Relaxed structures: Pmmm KAuO2(011) on P63/mmc MoTe2(0001)

2 cells of KAuO2(011) on 4 of MoTe2(0001), with [100] along [1-100]; the film is strained by +4.5% and +1.5% in the plane and −2.3% along its normal. The learned potential PET-MAD placed the film on the substrate, for up to three pairs of terminations. DFT then relaxed up to 6 Å on each side of the interface, with the rest of the substrate held and the rest of the film rigid, and the same atoms of each slab alone.

The interface (16 Au, 16 K, 16 Mo, 32 O and 32 Te atoms), relaxed in r2SCAN+rVV10:
112
Lattice="0 6.1415 0 -7.0916 0 0 0 0 64" pbc="T T F"
Te -5.324 1.024 7.397
Te -1.778 1.024 7.397
Te -3.551 4.094 7.397
Te -0.005 4.094 7.397
Mo -3.553 2.048 9.187
Mo -0.007 2.048 9.187
Mo -5.326 5.119 9.187
Mo -1.78 5.119 9.187
Te -5.325 1.024 10.981
Te -1.779 1.024 10.981
Te -3.552 4.094 10.981
Te -0.006 4.094 10.981
Te -3.546 2.047 14.459
Te 0 2.047 14.459
Te -5.319 5.118 14.459
Te -1.773 5.118 14.459
Mo -5.319 1.024 16.254
Mo -1.773 1.024 16.254
Mo -3.546 4.094 16.254
Mo 0 4.094 16.254
Te -3.546 2.047 18.049
Te 0 2.047 18.049
Te -5.319 5.118 18.049
Te -1.773 5.118 18.049
Te -5.319 1.024 21.578
Te -1.773 1.024 21.578
Te -3.546 4.094 21.578
Te 0 4.094 21.578
Mo -3.546 2.047 23.374
Mo 0 2.047 23.374
Mo -5.319 5.118 23.374
Mo -1.773 5.118 23.374
Te -5.319 1.024 25.169
Te -1.773 1.024 25.169
Te -3.546 4.094 25.169
Te 0 4.094 25.169
Te -7.086 2.053 28.644
Te -3.536 2.056 28.64
Te -5.304 5.124 28.644
Te -1.765 5.125 28.639
Mo -5.306 1.032 30.43
Mo -1.771 1.026 30.437
Mo -7.085 4.106 30.431
Mo -3.528 4.1 30.44
Te -7.086 2.055 32.214
Te -3.541 2.053 32.224
Te -5.306 5.128 32.225
Te -1.757 5.127 32.231
O -1.817 0.376 35.286
O -1.826 3.443 35.252
K -6.671 1.893 35.743
Au -3.056 1.908 35.697
K -6.7 4.965 35.669
Au -3.062 4.979 35.677
O -4.315 0.37 36.139
O -4.322 3.447 36.118
O -6.977 0.359 38.017
O -6.98 3.432 38.011
K -4.61 1.898 38.567
Au -1.065 1.895 38.612
K -4.623 4.969 38.552
Au -1.065 4.966 38.609
O -2.241 0.36 39.209
O -2.243 3.431 39.205
O -5.014 0.363 40.856
O -5.014 3.434 40.856
Au -6.165 1.894 41.519
K -2.62 1.896 41.519
Au -6.165 4.965 41.519
K -2.62 4.966 41.519
O -0.223 0.354 42.183
O -0.223 3.425 42.183
O -3.108 0.363 43.796
O -3.108 3.434 43.796
Au -4.259 1.894 44.459
K -0.714 1.896 44.459
Au -4.259 4.965 44.459
K -0.714 4.966 44.459
O -5.409 0.354 45.123
O -5.409 3.425 45.123
O -1.202 0.363 46.737
O -1.202 3.434 46.737
K -5.9 1.896 47.4
Au -2.354 1.894 47.399
K -5.9 4.966 47.4
Au -2.354 4.965 47.399
O -3.504 0.354 48.063
O -3.504 3.425 48.063
O -6.388 0.363 49.677
O -6.388 3.434 49.677
K -3.994 1.896 50.34
Au -0.448 1.894 50.339
K -3.994 4.966 50.34
Au -0.448 4.965 50.339
O -1.598 0.354 51.004
O -1.598 3.425 51.004
O -4.37 0.357 52.658
O -4.37 3.428 52.658
Au -5.554 1.893 53.239
Au -5.554 4.964 53.239
K -1.994 1.889 53.317
K -1.994 4.96 53.317
O -6.732 0.358 53.843
O -6.732 3.429 53.843
O -2.209 0.353 55.861
O -2.209 3.424 55.861
K -6.936 1.889 56.18
K -6.936 4.96 56.18
Au -3.486 1.889 56.255
Au -3.486 4.959 56.255
O -4.748 0.353 56.605
O -4.748 3.424 56.605

The strained slab of Pmmm KAuO2(011) alone (16 Au, 16 K and 32 O atoms), relaxed in r2SCAN+rVV10:
64
Lattice="0 6.1415 0 -7.0916 0 0 0 0 34.56" pbc="T T F"
O -1.862 0.36 6.62
O -1.862 3.431 6.62
K -6.753 1.895 7.036
Au -3.11 1.895 6.995
K -6.753 4.966 7.036
Au -3.11 4.966 6.995
O -4.381 0.36 7.403
O -4.381 3.431 7.403
O -6.987 0.361 9.362
O -6.987 3.432 9.362
K -4.626 1.897 9.901
K -4.626 4.968 9.901
Au -1.073 1.897 9.962
Au -1.073 4.968 9.962
O -2.249 0.361 10.559
O -2.249 3.432 10.559
O -5.009 0.364 12.213
O -5.009 3.434 12.213
Au -6.16 1.895 12.875
K -2.615 1.896 12.876
Au -6.16 4.965 12.875
K -2.615 4.967 12.876
O -0.219 0.355 13.54
O -0.219 3.426 13.54
O -3.103 0.364 15.153
O -3.103 3.434 15.153
Au -4.255 1.895 15.816
K -0.71 1.896 15.816
Au -4.255 4.965 15.816
K -0.71 4.967 15.816
O -5.405 0.355 16.48
O -5.405 3.426 16.48
O -1.198 0.364 18.093
O -1.198 3.434 18.093
K -5.896 1.896 18.756
Au -2.349 1.895 18.756
K -5.896 4.967 18.756
Au -2.349 4.965 18.756
O -3.499 0.355 19.42
O -3.499 3.426 19.42
O -6.384 0.364 21.034
O -6.384 3.434 21.034
K -3.99 1.896 21.696
Au -0.443 1.895 21.696
K -3.99 4.967 21.696
Au -0.443 4.965 21.696
O -1.593 0.355 22.36
O -1.593 3.426 22.36
O -4.365 0.358 24.015
O -4.365 3.428 24.015
Au -5.55 1.894 24.596
Au -5.55 4.965 24.596
K -1.989 1.89 24.674
K -1.989 4.96 24.674
O -6.727 0.358 25.199
O -6.727 3.429 25.199
O -2.205 0.353 27.217
O -2.205 3.424 27.217
K -6.931 1.889 27.536
K -6.931 4.96 27.536
Au -3.482 1.889 27.611
Au -3.482 4.96 27.611
O -4.743 0.353 27.962
O -4.743 3.424 27.962
